Relaxed crystal structures

Cu4(SO4)Se (P4/nbm), relaxed in r2SCAN+rVV10:
{"group": "P4/nbm", "origin": 2, "cell": {"a": 6.03, "c": 7.456}, "sites": [["Cu", "8m", 0.0975, 0.9025, 0.1255], ["O", "8m", 0.1102, 0.8898, 0.3821], ["Se", "2a", 0.25, 0.25, 0], ["S", "2d", 0.75, 0.25, 0.5]]}

Cu4(SO4)Se (P4/n), relaxed in r2SCAN+rVV10:
{"group": "P4/n", "origin": 2, "cell": {"a": 8.26, "c": 4.443}, "sites": [["Cu", "8g", 0.2908, 0.4636, 0.4372], ["O", "8g", 0.3506, 0.6412, 0.1883], ["Se", "2c", 0.25, 0.25, 0.7524], ["S", "2a", 0.25, 0.75, 0]]}

Cu4(SO4)Se (P213), relaxed in r2SCAN+rVV10:
{"group": "P2_13", "cell": {"a": 8.267}, "sites": [["Se", "4a", 0.1159, 0.1159, 0.1159], ["Cu", "4a", 0.2826, 0.2826, 0.2826], ["Cu", "12b", 0.2601, 0.9864, 0.3727], ["S", "4a", 0.8644, 0.8644, 0.8644], ["O", "4a", 0.7622, 0.7622, 0.7622], ["O", "12b", 0.0279, 0.8804, 0.7905]]}

Cu4(SO4)Se (P-1), relaxed in r2SCAN+rVV10:
{"group": "P-1", "cell": {"a": 31.664, "b": 6.364, "c": 4.996, "alpha": 89.13, "beta": 92.74, "gamma": 88.8}, "sites": [["Cu", "1a", 0, 0, 0], ["Cu", "1c", 0, 0.5, 0], ["Cu", "2i", 0.1322, -0.0136, 0.5375], ["Cu", "2i", 0.1326, 0.484, 0.5423], ["S", "2i", 0.0475, 0.2433, 0.4643], ["O", "2i", 0.0348, 0.2427, 0.74], ["O", "2i", 0.096, 0.2401, 0.457], ["O", "2i", 0.0339, 0.0531, 0.3236], ["O", "2i", 0.0334, 0.4386, 0.3229], ["S", "2i", 0.085, 0.7395, 0.9753], ["O", "2i", 0.0974, 0.7363, 0.259], ["O", "2i", 0.0365, 0.7467, 0.9368], ["O", "2i", 0.0987, 0.5463, 0.8437], ["O", "2i", 0.0993, 0.9311, 0.8423], ["S", "2i", 0.1807, 0.2322, 0.1086], ["O", "2i", 0.1692, 0.239, 0.823], ["O", "2i", 0.2285, 0.2249, 0.1563], ["O", "2i", 0.1651, 0.0392, 0.2342], ["O", "2i", 0.166, 0.4247, 0.2397], ["S", "2i", 0.2178, 0.7317, 0.6007], ["O", "2i", 0.2301, 0.7243, 0.3172], ["O", "2i", 0.1699, 0.7329, 0.6179], ["O", "2i", 0.2348, 0.5477, 0.7495], ["O", "2i", 0.2318, 0.9341, 0.7113], ["Cu", "2i", 0.2943, 0.009, 0.6719], ["Cu", "2i", 0.3228, 0.2699, 0.9857], ["Cu", "2i", 0.2672, -0.0248, 0.1486], ["Cu", "2i", 0.2643, 0.4907, 0.129], ["Se", "2i", 0.3171, 0.3289, 0.4764], ["Se", "2i", 0.3207, 0.7449, -0.0008], ["Cu", "2i", 0.3471, -0.0112, 0.324], ["Cu", "2i", 0.3743, -0.0315, 0.8325], ["Cu", "2i", 0.395, 0.3287, 0.4693], ["Se", "2i", 0.4014, 0.3241, 0.9722], ["Se", "2i", 0.4117, 0.7725, 0.4927], ["Cu", "2i", 0.4455, 0.0621, 0.2349], ["Cu", "2i", 0.4482, 0.0706, 0.7321], ["Cu", "2i", 0.4621, 0.4668, 0.245], ["Cu", "2i", 0.4624, 0.4733, 0.7392], ["Cu", "2i", 0.5092, 0.206, 0.0046], ["Cu", "2i", 0.5096, 0.2052, 0.5049]]}

Cu4(SO4)Se (I-4), relaxed in r2SCAN+rVV10:
{"group": "I-4", "cell": {"a": 8.227, "c": 4.39}, "sites": [["Se", "2a", 0, 0, 0], ["S", "2d", 0, 0.5, 0.75], ["Cu", "8g", 0.0382, 0.196, 0.3483], ["O", "8g", 0.0977, 0.3875, 0.5604]]}

Cu4(SO4)Se (P4/n), relaxed in r2SCAN+rVV10:
{"group": "P4/n", "origin": 2, "cell": {"a": 6.28, "c": 6.864}, "sites": [["Cu", "8g", 0.0231, 0.6621, 0.3967], ["O", "8g", 0.0751, 0.6695, 0.1236], ["Se", "2c", 0.25, 0.25, 0.3773], ["S", "2a", 0.25, 0.75, 0]]}

Cu4(SO4)Se (P-1), relaxed in r2SCAN+rVV10:
{"group": "P-1", "cell": {"a": 32.472, "b": 6.373, "c": 4.953, "alpha": 88.39, "beta": 91.88, "gamma": 88.14}, "sites": [["Cu", "1a", 0, 0, 0], ["Cu", "1c", 0, 0.5, 0], ["Cu", "2i", 0.1294, -0.0212, 0.525], ["Cu", "2i", 0.1294, 0.4763, 0.5309], ["S", "2i", 0.0466, 0.2388, 0.4618], ["O", "2i", 0.0347, 0.2375, 0.7423], ["O", "2i", 0.0937, 0.2344, 0.4456], ["O", "2i", 0.0331, 0.0505, 0.3237], ["O", "2i", 0.0323, 0.4357, 0.3222], ["S", "2i", 0.0829, 0.7334, 0.9695], ["O", "2i", 0.0951, 0.7283, 0.2548], ["O", "2i", 0.0357, 0.7453, 0.9347], ["O", "2i", 0.0961, 0.5399, 0.8372], ["O", "2i", 0.0973, 0.9245, 0.8342], ["S", "2i", 0.177, 0.2255, 0.0903], ["O", "2i", 0.1652, 0.2336, 0.8037], ["O", "2i", 0.2237, 0.213, 0.1297], ["O", "2i", 0.1621, 0.0316, 0.2192], ["O", "2i", 0.1626, 0.4164, 0.2243], ["S", "2i", 0.2124, 0.7186, 0.5885], ["O", "2i", 0.2247, 0.704, 0.3045], ["O", "2i", 0.1659, 0.7219, 0.6083], ["O", "2i", 0.2288, 0.5363, 0.7471], ["O", "2i", 0.2259, 0.921, 0.6944], ["Cu", "2i", 0.2867, 0.0091, 0.6506], ["Cu", "2i", 0.2559, -0.059, 0.1144], ["Cu", "2i", 0.263, 0.4604, 0.0839], ["Se", "2i", 0.3052, 0.3345, 0.4655], ["Se", "2i", 0.3152, 0.7394, -0.0228], ["Cu", "2i", 0.3258, 0.0477, 0.2101], ["Cu", "2i", 0.3602, -0.0865, 0.6691], ["Cu", "2i", 0.3788, 0.2746, 0.4583], ["Se", "2i", 0.3853, 0.2351, 0.9597], ["Se", "2i", 0.4109, 0.6754, 0.4794], ["Cu", "2i", 0.4311, 0.0056, 0.245], ["Cu", "2i", 0.4337, 0.0037, 0.7397], ["Cu", "2i", 0.4581, 0.3274, 1.0025], ["Cu", "2i", 0.4557, 0.3338, 0.4988], ["Cu", "2i", 0.4765, 0.6695, 0.2359], ["Cu", "2i", 0.4766, 0.6634, 0.7445], ["Cu", "1d", 0.5, 0, 0], ["Cu", "1f", 0.5, 0, 0.5]]}

Cu4(SO4)Se (P21/m), relaxed in r2SCAN+rVV10:
{"group": "P2_1/m", "cell": {"a": 4.748, "b": 13.103, "c": 8.392, "beta": 93.86}, "sites": [["Cu", "2e", 0.0217, 0.25, 0.0183], ["Cu", "2e", 0.1135, 0.25, 0.7251], ["Cu", "2e", 0.1503, 0.25, 0.4332], ["Cu", "2e", 0.6224, 0.25, 0.7901], ["Cu", "4f", 0.3395, 0.1097, 0.9158], ["Cu", "4f", 0.3949, 0.1079, 0.5975], ["O", "4f", 0.0558, 0.1474, 0.2456], ["O", "4f", 0.1713, 0.0171, 0.7506], ["O", "4f", 0.2553, 0.0042, 0.1077], ["O", "4f", 0.2767, 0.0091, 0.3983], ["Se", "2e", 0.5311, 0.25, 0.0559], ["Se", "2e", 0.6623, 0.25, 0.52], ["S", "4f", 0.1097, 0.0359, 0.2492]]}
